Relaxed point defects in SeS3P2Br2Zn8 (P1)

Each is one defect in a periodic cell, named by the atoms that it adds and removes. Nearby atoms may have rearranged, and its site needn't be the most stable one. Unless it was free, the lattice is the bulk crystal's, which may come from another functional.

Zn in place of one S atom (Br8P8S11Se4Zn33, charge -3, atomic moments summing to 0.5 μB), relaxed in r2SCAN:
64
Lattice="7.9221 6.7919 -6.461 7.9231 -6.7879 6.4666 7.9186 -6.8001 -6.4738" pbc="T T T"
Zn 16.105 -0.861 -10.489
Br 13.78 -2.264 -9.685
S 17.821 -2.197 -9.661
Zn 9.992 -2.003 -7.421
Zn 12.112 0.917 -7.449
Zn 11.989 -5.829 -7.336
Zn 17.922 -2.019 -7.339
Zn 9.962 4.742 -7.335
Zn 13.656 -2.314 -6.912
Br 9.864 -4.541 -6.544
S 13.779 -4.589 -6.429
Br 17.789 -4.506 -6.441
Se 15.8 -1.223 -6.427
P 11.826 -1.076 -6.419
Br 9.862 2.282 -6.438
Se 7.872 5.614 -6.409
Se 7.943 -1.17 -6.348
Zn 19.454 -7.806 -4.387
Zn 11.653 -7.776 -4.173
Zn 16.059 -7.779 -4.096
Zn 13.977 -4.952 -4.127
Zn 5.86 -4.909 -4.115
Zn 11.174 -0.925 -4.145
Zn 5.952 2.003 -4.117
Zn 16.052 -0.965 -3.999
Zn 17.736 -4.477 -3.768
Zn 8.655 -0.987 -3.791
Zn 9.778 2.291 -3.61
Zn 11.203 -3.467 -3.531
S 17.836 -9.083 -3.268
S 19.684 -5.682 -3.3
S 11.888 1.362 -3.253
Br 13.878 -9.068 -3.169
S 12.022 -5.751 -3.156
P 15.899 -5.687 -3.198
P 7.814 -5.59 -3.181
S 17.836 -2.225 -3.195
P 7.842 1.148 -3.215
S 3.936 1.169 -3.209
Zn 8.758 -3.452 -3.141
Br 5.642 -2.375 -3.136
Br 14.095 -2.384 -3.149
Zn 10.208 -1.819 -1.968
Zn 15.632 -12.517 -0.956
Zn 12.167 0.929 -0.988
Zn 7.586 0.961 -0.956
Zn 7.635 -5.765 -0.92
Zn 15.576 -5.796 -0.938
Zn 12.102 -5.879 -0.843
Zn 13.662 -2.276 -0.54
Zn 5.824 -2.24 -0.476
Zn 13.805 -9.089 -0.425
P 11.711 -1.155 -0.202
S 13.832 -11.375 0.025
S 5.867 -4.538 -0.001
S 13.819 -4.548 0.024
Se 7.947 -1.227 -0.004
P 3.903 -1.123 0.037
P 11.886 -7.958 0.056
Br 9.887 -4.701 0.112
Zn 11.663 -7.77 2.323
Zn 5.971 -4.772 2.311
Zn 9.823 -4.567 2.675
P 7.876 -5.634 3.24

Zn in place of one Se atom (Br8P8S12Se3Zn33, charge -2), relaxed in r2SCAN:
64
Lattice="7.9221 6.7919 -6.461 7.9231 -6.7879 6.4666 7.9186 -6.8001 -6.4738" pbc="T T T"
Zn 16.044 -0.943 -10.501
Br 13.864 -2.331 -9.666
S 17.802 -2.265 -9.707
S 11.896 1.175 -9.656
Zn 9.936 -1.271 -7.463
Zn 12.049 -5.795 -7.395
Zn 20.11 -5.817 -7.377
Zn 15.627 -5.719 -7.444
Zn 17.86 -2.054 -7.399
Zn 12.16 0.998 -7.298
Zn 9.986 4.76 -7.336
Zn 13.759 -2.332 -7.019
S 13.827 -4.578 -6.476
Br 17.802 -4.551 -6.431
Br 9.858 -4.479 -6.423
Se 15.816 -1.173 -6.431
P 11.96 -1.107 -6.439
Br 10.031 2.319 -6.428
Zn 7.968 -1.712 -6.074
Zn 16.228 -7.731 -4.265
Zn 11.607 -7.766 -4.181
Zn 19.64 -7.744 -4.165
Zn 5.976 -4.737 -4.181
Zn 11.716 -0.977 -4.174
Zn 6.038 1.788 -4.246
Zn 13.861 -4.875 -4.148
Zn 16.05 -0.971 -3.984
Zn 8.327 -1.103 -3.91
Zn 9.849 -4.507 -3.76
Zn 9.848 2.247 -3.8
Zn 17.74 -4.603 -3.582
Br 13.707 -9.148 -3.41
S 17.911 -9.016 -3.297
P 15.78 -5.729 -3.265
P 7.896 -5.603 -3.245
S 11.859 -5.648 -3.213
Br 13.887 -2.323 -3.21
S 17.795 -2.295 -3.186
P 7.964 1.078 -3.228
S 11.887 1.168 -3.219
Br 5.702 -2.331 -3.092
S 10.163 -2.313 -3.069
Zn 15.609 -7.119 -1.469
Zn 7.699 -5.73 -0.975
Zn 15.579 -12.486 -0.909
Zn 12.171 -5.881 -0.871
Zn 10.112 -2.05 -0.8
Zn 13.744 -8.729 -0.627
Zn 5.724 -2.296 -0.5
Zn 13.724 -2.442 -0.388
Se 7.911 -1.223 -0.126
S 13.814 -11.214 -0.026
S 13.925 -4.672 -0.045
S 5.978 -4.533 0.033
Br 9.883 -4.516 0.045
Se 15.805 -1.18 0.029
P 3.899 -1.049 0.023
P 11.72 -7.912 0.051
P 11.963 -1.074 0.053
Zn 11.581 -7.782 2.321
Zn 5.995 -4.816 2.357
Zn 9.856 -4.492 2.742
S 11.881 -5.615 3.22
P 7.931 -5.63 3.28

Zn in place of one Se atom (Br8P8S12Se3Zn33, charge -4), relaxed in r2SCAN:
64
Lattice="7.9221 6.7919 -6.461 7.9231 -6.7879 6.4666 7.9186 -6.8001 -6.4738" pbc="T T T"
Zn 16.09 -0.932 -10.612
Br 13.884 -2.292 -9.66
S 17.832 -2.241 -9.688
S 11.895 1.194 -9.7
Zn 9.856 -1.533 -7.539
Zn 17.81 -2.048 -7.372
Zn 12.131 0.943 -7.367
Zn 12.185 -5.889 -7.334
Zn 9.95 4.789 -7.274
Zn 13.75 -2.347 -6.969
S 13.942 -4.606 -6.464
P 11.897 -1.15 -6.53
Br 17.73 -4.541 -6.443
Br 10.048 2.298 -6.435
Br 10.32 -4.663 -6.289
Zn 7.994 -2.198 -6.286
Se 15.785 -1.154 -6.342
Zn 19.662 -7.691 -4.257
Zn 6.001 -4.735 -4.283
Zn 8.19 -1.022 -4.316
Zn 11.65 -0.987 -4.266
Zn 11.669 -7.767 -4.193
Zn 16.182 -7.726 -4.179
Zn 6.032 1.861 -4.207
Zn 13.942 -4.895 -4.127
Zn 9.891 -4.494 -3.789
Zn 16.009 -0.866 -3.821
Zn 9.852 2.274 -3.811
Zn 17.712 -4.579 -3.585
Br 13.764 -9.115 -3.442
S 17.977 -8.993 -3.389
P 7.914 -5.602 -3.305
P 7.973 1.069 -3.289
S 11.9 1.161 -3.302
S 11.903 -5.648 -3.192
S 10.067 -2.259 -3.163
Br 13.864 -2.299 -3.246
S 17.763 -2.26 -3.153
S 3.982 1.192 -3.196
P 15.806 -5.737 -3.137
Br 5.676 -2.312 -3.095
Zn 15.593 -7.025 -1.151
Zn 15.593 -10.949 -1.108
Zn 7.702 -5.793 -1.042
Zn 12.176 0.877 -0.99
Zn 7.762 1.045 -1.024
Zn 12.145 -5.812 -0.863
Zn 10.084 -2.042 -0.9
Zn 5.799 -2.371 -0.527
Zn 13.672 -8.549 -0.402
Zn 13.835 -2.411 -0.36
Se 7.931 -1.211 -0.086
S 13.408 -11.14 -0.007
S 5.979 -4.609 -0.03
S 13.903 -4.647 -0.008
Br 9.835 -4.487 -0.004
P 3.975 -1.16 0.017
P 11.964 -1.153 -0.026
Se 15.81 -1.093 -0.03
P 11.589 -7.784 0.1
Zn 6.043 -4.801 2.296
Zn 11.537 -7.74 2.367
Zn 9.865 -4.477 2.731
P 7.924 -5.486 3.4

Zn in place of one Se atom (Br8P8S12Se3Zn33, charge -1, atomic moments summing to 0.6 μB), relaxed in r2SCAN:
64
Lattice="7.9221 6.7919 -6.461 7.9231 -6.7879 6.4666 7.9186 -6.8001 -6.4738" pbc="T T T"
Zn 16.053 -0.943 -10.482
S 17.817 -2.258 -9.693
S 11.907 1.194 -9.655
Br 13.854 -2.313 -9.647
Zn 9.922 -1.584 -7.559
Zn 12.091 -5.809 -7.395
Zn 20.111 -5.808 -7.383
Zn 15.622 -5.688 -7.445
Zn 17.868 -2.055 -7.385
Zn 12.103 1.024 -7.299
Zn 9.988 4.76 -7.339
Zn 13.692 -2.309 -7.002
S 13.832 -4.558 -6.45
Br 9.874 -4.451 -6.439
Br 17.826 -4.542 -6.424
Se 15.794 -1.178 -6.436
P 11.854 -1.082 -6.449
Br 9.981 2.298 -6.447
Se 7.888 5.608 -6.424
Zn 7.938 -1.747 -6.018
Zn 16.233 -7.703 -4.291
Zn 6.035 1.811 -4.254
Zn 11.6 -7.754 -4.185
Zn 19.689 -7.716 -4.156
Zn 5.985 -4.728 -4.156
Zn 11.69 -0.976 -4.164
Zn 13.872 -4.868 -4.123
Zn 16.05 -0.969 -3.993
Zn 8.292 -1.085 -3.854
Zn 9.855 2.264 -3.808
Zn 9.857 -4.499 -3.742
Zn 17.768 -4.576 -3.603
Br 13.733 -9.131 -3.364
S 17.918 -9.02 -3.345
P 15.813 -5.72 -3.252
P 7.906 -5.598 -3.244
S 11.862 -5.642 -3.21
Br 13.874 -2.307 -3.229
S 17.806 -2.279 -3.195
P 7.962 1.11 -3.229
S 11.894 1.178 -3.224
Br 5.716 -2.324 -3.086
S 10.141 -2.299 -3.059
Zn 15.536 -7.112 -1.468
Zn 7.693 -5.732 -0.976
Zn 15.618 -12.506 -0.91
Zn 12.139 -5.823 -0.866
Zn 10.119 -2.025 -0.79
Zn 13.695 -8.878 -0.686
Zn 5.732 -2.309 -0.486
Zn 13.736 -2.437 -0.414
S 13.933 -4.669 -0.055
Se 7.91 -1.204 -0.135
S 13.857 -11.211 -0.021
P 11.765 -7.889 0.031
S 5.959 -4.55 0.035
Br 9.888 -4.509 0.049
P 3.907 -1.057 0.023
P 11.983 -1.061 0.058
Zn 11.612 -7.797 2.315
Zn 6.01 -4.837 2.351
Zn 9.872 -4.526 2.737
S 11.895 -5.626 3.219
P 7.94 -5.632 3.283

Zn in place of one Se atom (Br8P8S12Se3Zn33, charge -3, atomic moments summing to 0.5 μB), loosely relaxed in r2SCAN:
64
Lattice="7.9221 6.7919 -6.461 7.9231 -6.7879 6.4666 7.9186 -6.8001 -6.4738" pbc="T T T"
Zn 16.091 -0.946 -10.619
Br 13.877 -2.3 -9.66
S 17.832 -2.247 -9.678
S 11.911 1.236 -9.723
Zn 9.752 -1.99 -7.657
Zn 15.669 -5.705 -7.45
Zn 17.734 -2.056 -7.362
Zn 12.041 0.918 -7.384
Zn 9.964 4.766 -7.258
Zn 13.636 -2.312 -6.961
P 11.695 -1.192 -6.587
S 13.889 -4.578 -6.452
Br 17.797 -4.539 -6.427
Br 9.994 2.276 -6.427
Se 15.71 -1.172 -6.309
Br 10.184 -4.847 -6.229
Zn 7.909 -1.931 -6.231
Zn 19.733 -7.652 -4.256
Zn 11.598 -0.98 -4.304
Zn 11.662 -7.766 -4.188
Zn 16.168 -7.729 -4.198
Zn 6.038 -4.694 -4.246
Zn 6.066 1.827 -4.202
Zn 13.946 -4.865 -4.121
Zn 8.256 -1.038 -4.139
Zn 16.012 -0.858 -3.785
Zn 9.887 2.269 -3.792
Zn 9.901 -4.528 -3.706
Zn 17.734 -4.546 -3.622
S 18.005 -8.989 -3.49
Br 13.772 -9.11 -3.406
P 7.917 -5.628 -3.271
Br 13.846 -2.293 -3.259
S 11.942 1.146 -3.302
S 11.927 -5.656 -3.176
P 15.831 -5.729 -3.169
P 8.002 1.091 -3.236
S 4 1.185 -3.216
Br 5.717 -2.296 -3.106
S 10.084 -2.281 -3.123
S 17.772 -2.251 -3.143
Zn 15.871 -10.806 -1.163
Zn 15.336 -6.797 -1.144
Zn 7.654 -5.835 -1.021
Zn 12.364 0.932 -0.999
Zn 10.12 -1.966 -0.859
Zn 4.263 0.895 -0.888
Zn 12.094 -5.817 -0.846
Zn 13.567 -8.601 -0.511
Zn 5.798 -2.41 -0.515
Zn 13.856 -2.445 -0.388
Se 7.92 -1.204 -0.095
S 13.686 -11.063 -0.04
S 5.925 -4.657 -0.027
S 13.909 -4.697 -0.018
Br 9.861 -4.457 -0.027
P 3.993 -1.173 0.023
P 12.038 -1.097 -0.028
Se 15.815 -1.124 -0.038
P 11.538 -7.8 0.094
Zn 6.069 -4.808 2.295
Zn 11.545 -7.753 2.367
Zn 9.905 -4.492 2.619
P 7.974 -5.45 3.384

Zn in place of one P atom (Br8P7S12Se4Zn33, charge +1), relaxed in r2SCAN:
64
Lattice="7.9221 6.7919 -6.461 7.9231 -6.7879 6.4666 7.9186 -6.8001 -6.4738" pbc="T T T"
Zn 13.815 0.927 -11.024
Zn 15.56 -1.01 -10.736
S 17.587 -2.003 -9.824
Br 13.686 -2.426 -9.673
Zn 15.615 -5.704 -7.457
Zn 17.944 -1.934 -7.523
Zn 9.996 -2.043 -7.378
Zn 12.199 0.917 -7.449
Zn 10.087 4.7 -7.44
Zn 13.689 -2.335 -6.933
Br 9.868 -4.565 -6.615
S 13.816 -4.582 -6.487
Br 17.859 -4.49 -6.521
Se 15.838 -1.248 -6.512
P 11.86 -1.097 -6.478
Br 9.941 2.267 -6.478
Se 7.927 -1.195 -6.433
Zn 11.497 -7.641 -4.289
Zn 19.477 -7.832 -4.175
Zn 13.996 -4.827 -4.184
Zn 11.639 -0.763 -4.24
Zn 5.977 1.909 -4.181
Zn 16.032 -7.759 -4.026
Zn 16.08 -1.129 -4.03
Zn 8.124 -0.937 -4
Zn 17.816 -4.554 -3.844
Zn 9.757 2.46 -3.8
Zn 8.076 -5.49 -3.467
Zn 10.063 -4.327 -3.363
S 19.815 -5.673 -3.282
Br 13.828 -2.262 -3.283
S 17.921 -2.301 -3.282
S 11.812 1.351 -3.256
Br 13.813 -9.053 -3.225
S 17.787 -9.079 -3.233
S 11.995 -5.595 -3.249
P 15.9 -5.631 -3.24
Br 6.006 -2.308 -3.239
S 10.029 -2.05 -3.188
P 7.928 1.209 -3.247
Zn 12.269 -5.939 -0.965
Zn 15.676 -5.753 -0.972
Zn 4.15 0.944 -0.957
Zn 12.108 0.987 -0.973
Zn 10.044 -1.837 -0.891
Zn 13.729 -2.348 -0.643
Zn 5.879 -2.223 -0.644
Zn 13.787 -9.147 -0.478
Se 15.857 -1.226 -0.213
S 13.939 -11.439 -0.108
S 5.906 -4.49 -0.054
Br 9.978 -4.486 -0.051
P 11.896 -7.97 -0.046
S 13.882 -4.574 -0.032
P 3.977 -1.125 -0.033
Se 7.942 -1.128 0.021
P 11.965 -1.068 0.035
Zn 7.805 -5.685 0.382
Zn 11.718 -7.828 2.232
Zn 5.882 -4.645 2.333
Zn 9.906 -4.538 2.74
P 7.903 -5.671 2.968
S 11.884 -5.677 3.173
Zn 7.747 -5.76 5.3

Zn in place of one P atom (Br8P7S12Se4Zn33, charge +3), relaxed in r2SCAN:
64
Lattice="7.9221 6.7919 -6.461 7.9231 -6.7879 6.4666 7.9186 -6.8001 -6.4738" pbc="T T T"
Zn 16.14 -0.938 -10.53
Br 13.796 -2.258 -9.678
S 17.867 -2.246 -9.708
Zn 12.037 1.536 -7.57
Zn 9.591 -2.294 -7.541
Zn 17.963 -2.004 -7.412
Zn 9.998 4.823 -7.423
Zn 20.004 -5.769 -7.311
Zn 14.186 -2.562 -7.265
S 13.79 -4.611 -6.474
Br 9.973 -4.48 -6.47
Br 17.802 -4.512 -6.489
Br 9.951 2.196 -6.454
Se 7.918 5.593 -6.454
Zn 11.906 -1.154 -6.424
Se 7.912 -1.139 -6.407
Se 15.849 -1.139 -6.438
Zn 11.662 -7.767 -4.209
Zn 19.569 -7.717 -4.23
Zn 6.022 -4.777 -4.188
Zn 5.983 1.901 -4.178
Zn 13.9 -4.893 -4.147
Zn 16.058 -7.766 -4.049
Zn 8.144 -0.974 -3.956
Zn 16.113 -0.939 -3.992
Zn 17.725 -4.482 -3.837
Zn 9.878 -4.58 -3.719
Zn 9.818 2.293 -3.693
S 17.895 -9.047 -3.28
P 7.916 -5.631 -3.271
P 15.853 -5.643 -3.262
S 19.788 -5.573 -3.313
Br 13.82 -2.279 -3.273
Zn 11.737 -0.975 -3.323
Br 13.846 -9.075 -3.221
S 11.887 -5.635 -3.249
Br 5.918 -2.292 -3.21
S 9.924 -2.288 -3.224
S 17.867 -2.245 -3.248
P 7.91 1.159 -3.222
S 11.897 1.258 -3.219
Zn 7.698 -5.728 -1.025
Zn 15.577 -5.724 -1.014
Zn 4.19 0.887 -0.993
Zn 7.682 1.001 -0.962
Zn 12.116 -5.832 -0.93
Zn 9.975 -2.092 -0.852
Zn 13.724 -9.098 -0.554
Zn 5.812 -2.303 -0.53
Zn 13.736 -2.305 -0.422
S 13.86 -11.338 -0.023
P 11.885 -7.892 -0.003
S 5.931 -4.597 0.021
S 13.843 -4.56 -0.005
Br 9.898 -4.546 0.001
Se 7.9 -1.216 0.018
P 3.944 -1.138 -0.002
P 11.856 -1.097 -0.029
Zn 11.665 -7.765 2.261
Zn 6.028 -4.768 2.366
Zn 9.882 -4.546 2.678
P 7.943 -5.612 3.234
S 11.888 -5.623 3.192
Zn 7.651 -5.78 5.483

Zn in place of one P atom (Br8P7S12Se4Zn33, charge -1), relaxed in r2SCAN:
64
Lattice="7.9221 6.7919 -6.461 7.9231 -6.7879 6.4666 7.9186 -6.8001 -6.4738" pbc="T T T"
Zn 16.064 -0.916 -10.521
Br 13.901 -2.337 -9.841
S 17.839 -2.162 -9.664
Zn 10.21 -1.095 -7.746
Zn 11.658 0.87 -7.521
Zn 9.972 4.814 -7.39
Zn 20.058 -5.768 -7.271
Zn 17.94 -1.957 -7.341
Zn 13.611 -2.56 -7.192
S 13.912 -4.75 -6.459
Br 17.798 -4.545 -6.452
Se 15.802 -1.297 -6.453
Se 8.05 -1.232 -6.485
Br 9.982 -4.554 -6.433
Br 9.737 2.416 -6.366
Zn 12.093 -1.188 -6.162
Zn 19.601 -7.704 -4.291
Zn 11.672 -7.761 -4.201
Zn 6.052 -4.76 -4.165
Zn 13.957 -4.846 -4.123
Zn 8.252 -0.973 -4.065
Zn 5.986 1.921 -4.142
Zn 16.092 -7.771 -4.047
Zn 16.072 -0.974 -4.046
Zn 11.557 -0.692 -4.002
Zn 9.885 -4.522 -3.777
Zn 17.773 -4.493 -3.804
Zn 9.782 2.374 -3.645
S 19.834 -5.539 -3.392
S 17.929 -9.003 -3.305
Br 13.867 -9.053 -3.225
P 15.891 -5.661 -3.202
P 7.936 -5.606 -3.212
S 11.909 -5.624 -3.242
Br 5.928 -2.269 -3.205
S 9.934 -2.271 -3.162
S 17.885 -2.223 -3.241
P 7.923 1.116 -3.224
S 3.951 1.18 -3.206
Br 13.97 -2.374 -3.145
S 11.842 1.438 -3.05
Zn 15.694 -12.471 -0.994
Zn 7.538 -5.911 -0.991
Zn 7.672 0.84 -0.977
Zn 12.091 -5.847 -0.918
Zn 15.597 -5.765 -0.925
Zn 10.017 -2.092 -0.87
Zn 4.169 0.899 -0.865
Zn 13.818 -9.071 -0.572
Zn 5.742 -2.511 -0.508
Zn 13.772 -2.322 -0.549
S 5.668 -4.817 -0.055
P 11.905 -1.109 -0.062
S 13.929 -11.31 -0.005
P 11.937 -7.921 0.01
Br 9.909 -4.579 0.029
S 13.82 -4.582 0.009
Se 7.876 -1.375 0.036
P 3.958 -1.197 0.009
Se 15.829 -1.114 0.002
Zn 11.69 -7.738 2.277
Zn 5.918 -4.929 2.283
Zn 9.855 -4.503 2.737
P 7.906 -5.621 3.192

Zn in place of one P atom (Br8P7S12Se4Zn33, charge -3), relaxed in r2SCAN:
64
Lattice="7.9221 6.7919 -6.461 7.9231 -6.7879 6.4666 7.9186 -6.8001 -6.4738" pbc="T T T"
Zn 16.058 -0.915 -10.519
Br 13.845 -2.351 -9.88
S 17.851 -2.172 -9.67
Zn 11.892 0.646 -7.963
Zn 10.692 -1.515 -7.514
Zn 14.513 0.351 -7.481
Zn 11.978 -5.863 -7.342
Zn 20.074 -5.775 -7.34
Zn 17.973 -1.9 -7.334
Zn 10.034 4.724 -7.343
Zn 13.011 -2.723 -7.182
Br 17.827 -4.55 -6.506
Se 8.133 -1.253 -6.474
Se 7.949 5.633 -6.464
S 13.817 -4.771 -6.409
Se 15.845 -1.51 -6.415
Br 9.785 2.368 -6.361
Br 9.855 -4.633 -6.309
Zn 12.562 -0.648 -6.2
Zn 19.551 -7.766 -4.36
Zn 11.644 -7.72 -4.185
Zn 6.072 -4.813 -4.243
Zn 13.882 -4.845 -4.08
Zn 8.174 -0.953 -4.069
Zn 11.638 -0.886 -4.12
Zn 16.146 -0.911 -4.14
Zn 5.973 1.966 -4.133
Zn 16.15 -7.719 -3.996
Zn 17.679 -4.428 -3.846
S 19.746 -5.494 -3.657
Zn 9.816 2.349 -3.693
Zn 9.685 -4.596 -3.524
S 17.916 -9.02 -3.29
Br 13.874 -8.976 -3.178
S 11.826 -5.6 -3.186
P 15.843 -5.619 -3.184
S 9.916 -2.276 -3.213
Br 5.952 -2.241 -3.216
S 17.898 -2.204 -3.204
S 3.932 1.198 -3.208
P 7.911 1.155 -3.223
Br 13.929 -2.386 -3.12
S 11.835 1.34 -3.111
P 7.739 -5.729 -3.01
Zn 15.719 -12.513 -1
Zn 7.702 1.013 -0.965
Zn 12.103 -5.816 -0.866
Zn 15.718 -5.798 -0.894
Zn 10.075 -2.061 -0.919
Zn 13.821 -2.365 -0.552
Zn 13.895 -9.009 -0.502
Zn 5.899 -2.225 -0.336
S 13.943 -11.302 -0.066
P 11.971 -1.117 -0.116
P 11.974 -7.901 0.035
S 13.891 -4.612 0.008
Br 10.009 -4.508 0.001
P 3.952 -1.124 0.031
S 5.818 -4.401 0.062
Se 8.032 -1.156 0.052
Zn 11.714 -7.746 2.303
Zn 5.938 -4.859 2.263
Zn 9.828 -4.474 2.643
P 7.91 -5.616 3.193

Zn in place of one P atom (Br8P7S12Se4Zn33, charge -2, atomic moments summing to 0.5 μB), relaxed in r2SCAN:
64
Lattice="7.9221 6.7919 -6.461 7.9231 -6.7879 6.4666 7.9186 -6.8001 -6.4738" pbc="T T T"
Zn 16.027 -0.942 -10.513
Br 13.843 -2.314 -9.832
S 17.825 -2.182 -9.651
Zn 11.91 0.854 -7.711
Zn 10.724 -1.388 -7.578
Zn 14.927 0.589 -7.483
Zn 20.078 -5.775 -7.374
Zn 9.984 4.733 -7.363
Zn 17.908 -1.903 -7.321
Zn 12.567 -3.015 -7.147
Br 17.801 -4.533 -6.489
Se 8.173 -1.24 -6.511
S 13.814 -4.802 -6.392
Se 15.729 -1.43 -6.41
Br 9.8 2.343 -6.391
Br 9.861 -4.696 -6.325
Zn 12.744 -0.804 -6.236
Zn 19.588 -7.698 -4.317
Zn 11.649 -7.763 -4.167
Zn 6.033 -4.772 -4.23
Zn 13.88 -4.87 -4.065
Zn 11.803 -0.962 -4.116
Zn 8.26 -0.927 -4.108
Zn 16.128 -0.884 -4.115
Zn 5.975 1.99 -4.111
Zn 16.134 -7.717 -4.02
Zn 17.696 -4.426 -3.827
Zn 9.812 2.346 -3.681
Zn 9.767 -4.566 -3.627
S 19.766 -5.467 -3.516
S 17.928 -8.956 -3.281
Br 13.863 -9.01 -3.202
S 11.84 -5.632 -3.186
P 15.848 -5.621 -3.194
S 9.984 -2.259 -3.244
Br 5.963 -2.228 -3.218
S 17.879 -2.183 -3.224
S 3.931 1.203 -3.186
P 7.913 1.151 -3.229
S 11.833 1.299 -3.161
P 7.808 -5.672 -3.124
Br 13.972 -2.401 -3.074
Zn 15.667 -12.513 -1.013
Zn 7.7 0.981 -0.974
Zn 12.086 -5.815 -0.855
Zn 15.676 -5.784 -0.909
Zn 10.072 -2.042 -0.937
Zn 4.095 0.826 -0.864
Zn 13.889 -8.999 -0.511
Zn 5.869 -2.294 -0.471
Zn 13.782 -2.349 -0.515
S 13.915 -11.288 -0.061
P 11.942 -1.083 -0.084
P 11.94 -7.911 0.028
S 13.87 -4.603 0.028
S 5.722 -4.519 -0.022
Br 9.999 -4.49 0.022
P 3.938 -1.222 0.044
Se 7.983 -1.219 0.029
Se 15.842 -1.152 0.005
Zn 11.707 -7.731 2.297
Zn 5.918 -4.873 2.258
Zn 9.848 -4.427 2.695
P 7.908 -5.573 3.18

S in place of one P atom (Br20P19S31Se10Zn80, charge +1), relaxed in r2SCAN:
160
Lattice="15.8452 0.004 0.0056 7.9163 -6.8061 -12.944 -7.9214 13.5839 -6.4601" pbc="T T T"
Zn 5.978 1.96 -17.092
Zn 13.904 1.959 -17.083
Zn 3.733 5.828 -17.129
Zn 11.65 5.845 -17.131
Zn 0.236 5.827 -16.968
Zn 8.151 5.829 -16.966
Zn 9.833 2.28 -16.688
Zn 17.763 2.281 -16.691
S 3.952 1.187 -16.186
P 7.912 1.153 -16.177
S 11.868 1.162 -16.161
P 15.838 1.157 -16.173
S 2.019 4.547 -16.175
Br 5.914 4.51 -16.156
S 9.94 4.55 -16.175
Br 13.828 4.497 -16.15
P -0.005 7.948 -16.168
S 3.962 7.97 -16.174
P 7.91 7.951 -16.162
S 11.88 7.984 -16.172
Zn 9.967 -2.087 -13.863
Zn 17.94 -2.029 -13.859
Zn 4.189 0.937 -13.869
Zn 7.676 1.036 -13.915
Zn 12.073 1.02 -13.865
Zn 15.631 1.049 -13.906
Zn 2.089 4.775 -13.859
Zn 10.008 4.799 -13.868
Zn -0.229 7.827 -13.896
Zn 7.693 7.828 -13.889
Zn 4.188 7.726 -13.847
Zn 12.113 7.725 -13.845
Zn 5.814 -2.328 -13.479
Zn 13.801 -2.341 -13.528
Zn 5.812 4.474 -13.468
Zn 13.736 4.461 -13.462
S 13.806 -4.557 -12.949
S 21.762 -4.571 -12.948
Br 9.958 -4.487 -12.947
Br 17.813 -4.527 -12.94
Se 7.939 -1.195 -12.926
Se 15.828 -1.191 -12.924
P 3.96 -1.128 -12.936
S 11.886 -1.128 -12.936
S 5.92 2.217 -12.944
Br 9.952 2.199 -12.938
S 13.832 2.183 -12.932
Br 1.985 2.25 -12.931
Se -0.01 5.579 -12.924
Se 7.918 5.583 -12.918
P 3.955 5.662 -12.924
P 11.879 5.655 -12.923
S -2 9.006 -12.936
S 5.918 9.01 -12.934
Br 9.906 9.046 -12.922
Br 1.988 9.06 -12.935
Zn 3.737 -0.957 -10.665
Zn 3.733 5.848 -10.656
Zn 11.651 5.844 -10.655
Zn 5.984 -4.83 -10.625
Zn 13.9 -4.847 -10.626
Zn 11.708 -0.99 -10.58
Zn 5.989 1.966 -10.614
Zn 13.93 1.978 -10.594
Zn -1.936 8.755 -10.608
Zn 5.985 8.758 -10.607
Zn 8.152 -0.963 -10.498
Zn 16.098 -0.955 -10.497
Zn 0.239 5.833 -10.499
Zn 8.16 5.832 -10.492
Zn 9.858 -4.541 -10.21
Zn 17.763 -4.521 -10.22
Zn 1.937 2.282 -10.203
Zn 9.841 2.277 -10.2
Zn 1.916 9.077 -10.204
Zn 9.84 9.069 -10.204
Br 5.927 -2.278 -9.698
Br 13.803 -2.258 -9.741
S 9.956 -2.25 -9.749
S 17.867 -2.246 -9.708
S 3.965 1.184 -9.711
P 7.919 1.156 -9.698
S 11.886 1.168 -9.748
P 15.856 1.16 -9.689
Br 5.918 4.515 -9.679
S 9.946 4.545 -9.698
Br 13.833 4.509 -9.681
S 2.024 4.555 -9.699
P -0.006 7.95 -9.69
S 3.954 7.993 -9.709
P 7.913 7.951 -9.686
S 11.878 7.985 -9.703
Br -2.001 11.311 -9.68
S 2.02 11.349 -9.697
Br 5.909 11.315 -9.683
S 9.941 11.345 -9.698
Zn 10.011 -2.024 -7.409
Zn 17.941 -2.021 -7.386
Zn 4.195 0.938 -7.387
Zn 12.112 0.94 -7.401
Zn 7.697 1.04 -7.427
Zn 15.616 1.038 -7.421
Zn 2.094 4.783 -7.384
Zn 10.018 4.78 -7.378
Zn 12.117 7.738 -7.383
Zn -0.227 7.833 -7.419
Zn 4.193 7.753 -7.39
Zn 7.69 7.838 -7.416
Zn -5.829 11.57 -7.39
Zn 2.088 11.585 -7.382
Zn 5.825 -2.326 -6.986
Zn 5.814 4.485 -6.994
Zn 13.743 4.48 -6.974
Zn -2.104 11.272 -6.991
Zn 5.812 11.287 -6.986
Zn 13.733 -2.318 -6.94
Se 7.927 -1.203 -6.461
Se 15.842 -1.206 -6.454
P 3.963 -1.13 -6.467
P 11.868 -1.121 -6.471
S 5.922 2.227 -6.473
S 13.835 2.221 -6.478
Br 9.922 2.258 -6.469
P 3.961 5.685 -6.464
P 11.884 5.675 -6.45
S -2 9.02 -6.471
S 5.917 9.03 -6.461
Br 9.911 9.06 -6.452
P -3.964 12.461 -6.454
P 3.954 12.48 -6.456
Br 1.991 2.264 -6.442
Se 0.002 5.593 -6.441
Se 7.921 5.595 -6.444
Br 1.989 9.065 -6.441
Se -0.007 12.402 -6.448
Se 7.922 12.399 -6.446
Zn 3.733 -0.963 -4.2
Zn 11.647 -0.945 -4.197
Zn 5.984 1.945 -4.161
Zn 13.901 1.971 -4.151
Zn 3.738 5.847 -4.205
Zn 11.659 5.854 -4.183
Zn 8.159 -0.957 -4.031
Zn 16.077 -0.956 -4.026
Zn 0.241 5.835 -4.019
Zn 8.188 5.852 -4.034
Zn 1.926 2.274 -3.743
Zn 9.84 2.284 -3.748
S 3.96 1.187 -3.253
S 11.873 1.201 -3.25
P -0.009 1.167 -3.239
P 7.913 1.167 -3.228
Br -1.996 4.518 -3.21
Br 5.888 4.542 -3.16
S 2.053 4.559 -3.212
S 9.948 4.556 -3.228
Zn -0.25 1.032 -0.978
Zn 7.687 1.053 -0.959
Zn 4.203 0.922 -0.947
Zn 12.113 0.956 -0.931
